Relaxed structures: I4/mmm Ba4As2O(001) on Pnma InSbS3(001)

4 cells of Ba4As2O(001) on 3 of InSbS3(001), with [100] along [1-10]; the film is strained by +5.0% and −3.5% in the plane and −0.2% along its normal. The learned potential PET-MAD placed the film on the substrate, for up to three pairs of terminations. DFT then relaxed up to 6 Å on each side of the interface, with the rest of the substrate held and the rest of the film rigid, and the same atoms of each slab alone.

The interface (24 As, 48 Ba, 18 In, 12 O, 54 S and 18 Sb atoms), relaxed in r2SCAN+rVV10:
174
Lattice="3.827 9.3148 0 -11.4809 0 0 0 0 57.6" pbc="T T F"
S -4.783 7.647 6.666
S -0.956 7.647 6.666
S 2.871 7.647 6.666
Sb -6.692 9.114 7.597
Sb -2.865 9.114 7.597
Sb 0.962 9.114 7.597
S -6.695 4.524 7.791
S -2.868 4.524 7.791
S 0.959 4.524 7.791
In -8.607 5.961 8.679
In -4.78 5.961 8.679
In -0.953 5.961 8.679
S -8.612 1.451 9.233
S -4.785 1.451 9.233
S -0.958 1.451 9.233
S -6.693 7.773 9.655
S -2.866 7.773 9.655
S 0.961 7.773 9.655
In -6.692 3.293 10.013
In -2.865 3.293 10.013
In 0.962 3.293 10.013
S -8.605 4.712 10.951
S -4.778 4.712 10.951
S -0.951 4.712 10.951
Sb -8.61 0.223 11.419
Sb -4.783 0.223 11.419
Sb -0.956 0.223 11.419
S -10.524 1.771 12.157
S -6.697 1.771 12.157
S -2.87 1.771 12.157
S -6.697 6.428 13.315
S -2.87 6.428 13.315
S 0.957 6.428 13.315
Sb -8.611 4.899 14.097
Sb -4.784 4.899 14.097
Sb -0.957 4.899 14.097
S -8.611 0.031 14.512
S -4.784 0.031 14.512
S -0.957 0.031 14.512
In -6.697 7.915 15.468
In -2.87 7.915 15.468
In 0.957 7.915 15.468
S -6.697 3.176 15.846
S -2.87 3.176 15.846
S 0.957 3.176 15.846
S -8.611 6.138 16.293
S -4.784 6.138 16.293
S -0.957 6.138 16.293
In -8.611 1.4 16.671
In -4.784 1.4 16.671
In -0.957 1.4 16.671
S -6.697 9.284 17.627
S -2.87 9.284 17.627
S 0.957 9.284 17.627
Sb -6.697 4.416 18.041
Sb -2.87 4.416 18.041
Sb 0.957 4.416 18.041
S -8.611 2.887 18.823
S -4.784 2.887 18.823
S -0.957 2.887 18.823
S -4.784 7.544 19.981
S -0.957 7.544 19.981
S 2.87 7.544 19.981
Sb 1.003 9.076 20.587
Sb -2.908 9.03 20.655
Sb -6.678 9.197 21.026
S -6.631 4.493 21.222
S -2.867 4.632 21.183
S 0.975 4.697 21.179
In -8.495 5.979 22.044
In -4.793 6.029 22.141
In -0.957 6.051 22.14
S -0.953 1.471 22.247
S -8.647 1.45 22.422
S -4.797 1.547 22.5
S -2.813 7.806 22.921
S -6.723 7.674 23.018
S 0.897 7.88 22.968
In 0.926 2.982 23.084
In -2.735 3.104 23.194
In -6.795 3.108 23.368
S -0.879 4.549 24.309
S -8.665 4.72 24.293
Sb -0.775 9.169 24.271
S -4.702 4.7 24.365
S -10.579 1.505 25.407
S -2.956 1.558 25.405
Sb -8.454 0.061 25.57
S -6.933 1.954 25.643
Ba -6.681 6.504 26.085
Sb -1.12 0.547 26.756
Ba -2.567 5.327 26.834
Ba -9.714 3.864 27.134
Ba -4.996 1.025 27.815
As -4.407 8.748 28.087
As 0.267 6.816 28.224
As -6.292 4.374 28.401
As -1.429 2.374 28.478
Ba -10.523 0.917 30.442
Ba -8.701 5.72 30.406
O -4.885 0.973 30.491
Ba -2 7.878 30.518
Ba -3.948 3.383 30.626
Ba -5.376 6.75 30.669
Ba 1.379 9.097 30.684
Ba -7.295 2.235 30.762
Ba -0.522 4.507 30.808
O -9.659 3.33 30.886
O -2.966 5.639 31.033
O -7.728 7.997 31.023
As -1.523 2.154 32.939
As -6.307 4.482 32.939
As 0.39 6.811 32.939
As -4.393 9.14 32.939
Ba -4.873 0.991 33.62
Ba -9.657 3.319 33.62
Ba -2.959 5.648 33.62
Ba -7.743 7.977 33.62
Ba -1.526 2.155 36.197
Ba -6.309 4.484 36.197
Ba 0.388 6.812 36.197
Ba -4.396 9.141 36.197
As -4.875 0.988 36.879
As -9.658 3.317 36.879
As -2.961 5.646 36.879
As -7.745 7.974 36.879
Ba -10.615 0.99 39.209
Ba -7.266 2.154 39.209
O -1.526 2.155 39.207
Ba -3.918 3.319 39.209
O -6.31 4.483 39.207
Ba -0.569 4.483 39.209
Ba -8.701 5.648 39.209
Ba -5.352 6.811 39.209
O 0.387 6.812 39.207
Ba -2.004 7.977 39.209
O -4.396 9.141 39.207
Ba 1.345 9.14 39.209
As -4.872 0.989 41.54
As -9.655 3.318 41.54
As -2.958 5.647 41.54
As -7.742 7.975 41.54
Ba -1.524 2.155 42.221
Ba -6.308 4.484 42.221
Ba 0.389 6.812 42.221
Ba -4.394 9.141 42.221
Ba -4.874 0.991 44.797
Ba -9.658 3.319 44.797
Ba -2.961 5.648 44.797
Ba -7.744 7.977 44.797
As -1.526 2.152 45.479
As -6.31 4.481 45.479
As 0.387 6.81 45.479
As -4.396 9.139 45.479
Ba -10.619 0.992 47.881
Ba -3.922 3.321 47.881
Ba -8.705 5.65 47.881
Ba -2.008 7.978 47.881
Ba -7.269 2.155 48.024
Ba -0.571 4.484 48.024
Ba -5.355 6.813 48.024
Ba 1.342 9.142 48.024
O -4.874 0.992 48.358
O -9.657 3.32 48.358
O -2.96 5.649 48.358
O -7.744 7.978 48.358
As -1.522 2.144 50.195
As -6.306 4.473 50.195
As 0.391 6.802 50.195
As -4.392 9.13 50.195
Ba -4.875 1.009 50.918
Ba -9.659 3.338 50.918
Ba -2.962 5.667 50.918
Ba -7.746 7.995 50.918

The strained slab of I4/mmm Ba4As2O(001) alone (24 As, 48 Ba and 12 O atoms), relaxed in r2SCAN+rVV10:
84
Lattice="3.827 9.3148 0 -11.4809 0 0 0 0 38.4" pbc="T T F"
Ba -9.651 3.313 7.55
Ba -2.962 5.647 7.548
Ba -7.747 7.99 7.55
Ba -4.873 1.009 7.551
As -1.516 2.135 8.221
As -6.295 4.461 8.22
As 0.399 6.795 8.219
As -4.39 9.128 8.219
O -4.869 0.984 10.099
O -9.652 3.31 10.098
O -2.956 5.64 10.096
O -7.74 7.969 10.098
Ba -7.266 2.143 10.401
Ba -0.565 4.481 10.393
Ba -5.352 6.804 10.396
Ba 1.341 9.122 10.398
Ba -10.623 0.988 10.534
Ba -3.909 3.309 10.537
Ba -8.691 5.637 10.527
Ba -2.008 7.973 10.524
As -1.521 2.144 12.932
As -6.305 4.472 12.932
As 0.392 6.801 12.932
As -4.392 9.13 12.932
Ba -4.871 0.981 13.613
Ba -9.655 3.309 13.613
Ba -2.958 5.638 13.613
Ba -7.741 7.967 13.613
Ba -1.524 2.145 16.19
Ba -6.308 4.474 16.19
Ba 0.39 6.802 16.19
Ba -4.394 9.131 16.19
As -4.873 0.978 16.872
As -9.657 3.307 16.872
As -2.96 5.636 16.872
As -7.743 7.964 16.872
Ba -10.613 0.98 19.203
Ba -7.264 2.144 19.202
O -1.525 2.145 19.201
Ba -3.916 3.309 19.203
O -6.308 4.473 19.201
Ba -0.567 4.473 19.202
Ba -8.7 5.638 19.203
Ba -5.351 6.801 19.202
O 0.389 6.802 19.201
Ba -2.002 7.967 19.203
O -4.395 9.131 19.201
Ba 1.347 9.13 19.202
As -4.87 0.979 21.533
As -9.654 3.308 21.533
As -2.956 5.637 21.533
As -7.74 7.965 21.533
Ba -1.523 2.145 22.214
Ba -6.306 4.473 22.214
Ba 0.391 6.802 22.214
Ba -4.393 9.131 22.214
Ba -4.873 0.981 24.791
Ba -9.656 3.309 24.791
Ba -2.959 5.638 24.791
Ba -7.743 7.967 24.791
As -1.525 2.142 25.473
As -6.308 4.471 25.473
As 0.389 6.8 25.473
As -4.395 9.129 25.473
Ba -10.617 0.982 27.874
Ba -3.92 3.311 27.874
Ba -8.704 5.64 27.874
Ba -2.007 7.968 27.874
Ba -7.267 2.146 28.018
Ba -0.57 4.474 28.018
Ba -5.354 6.803 28.018
Ba 1.344 9.132 28.018
O -4.872 0.982 28.351
O -9.656 3.31 28.351
O -2.958 5.639 28.351
O -7.742 7.968 28.351
As -1.52 2.134 30.188
As -6.304 4.463 30.188
As 0.393 6.792 30.188
As -4.391 9.12 30.188
Ba -4.874 0.999 30.911
Ba -9.658 3.328 30.911
Ba -2.96 5.657 30.911
Ba -7.744 7.985 30.911
